Relaxed structures: TaPt

In TaPt, every Pt atom was replaced by Rh or Pd. Each began in the structure of TaPt, and the atoms and the lattice relaxed within its symmetry.

TaPt (P4/mmm), relaxed in BEEF-vdW (VASP):
{"group": "P4/mmm", "cell": {"a": 2.832, "c": 4.129}, "sites": [["Pt", "1d", 0.5, 0.5, 0.5], ["Ta", "1a", 0, 0, 0]]}

TaPt (P4/mmm), relaxed in LDA (Quantum ESPRESSO):
{"group": "P4/mmm", "cell": {"a": 2.769, "c": 4.052}, "sites": [["Pt", "1d", 0.5, 0.5, 0.5], ["Ta", "1a", 0, 0, 0]]}

TaRh (P4/mmm), relaxed in LDA (Quantum ESPRESSO):
{"group": "P4/mmm", "cell": {"a": 2.813, "c": 3.802}, "sites": [["Rh", "1d", 0.5, 0.5, 0.5], ["Ta", "1a", 0, 0, 0]]}

TaPd (P4/mmm), relaxed in BEEF-vdW (VASP):
{"group": "P4/mmm", "cell": {"a": 2.829, "c": 4.141}, "sites": [["Pd", "1d", 0.5, 0.5, 0.5], ["Ta", "1a", 0, 0, 0]]}

TaRh (P4/mmm), held on the lattice of TaPt, relaxed in r2SCAN (VASP):
{"group": "P4/mmm", "cell": {"a": 2.806, "c": 4.107}, "sites": [["Rh", "1d", 0.5, 0.5, 0.5], ["Ta", "1a", 0, 0, 0]]}

TaRh (P4/mmm), held on the lattice of TaPt, relaxed in PBEsol (VASP):
{"group": "P4/mmm", "cell": {"a": 2.79, "c": 4.078}, "sites": [["Rh", "1d", 0.5, 0.5, 0.5], ["Ta", "1a", 0, 0, 0]]}

TaRh (P4/mmm), held on the lattice of TaPt, relaxed in BEEF-vdW (VASP):
{"group": "P4/mmm", "cell": {"a": 2.832, "c": 4.129}, "sites": [["Rh", "1d", 0.5, 0.5, 0.5], ["Ta", "1a", 0, 0, 0]]}

TaRh (P4/mmm), held on the lattice of TaPt, relaxed in LDA (Quantum ESPRESSO):
{"group": "P4/mmm", "cell": {"a": 2.769, "c": 4.052}, "sites": [["Rh", "1d", 0.5, 0.5, 0.5], ["Ta", "1a", 0, 0, 0]]}
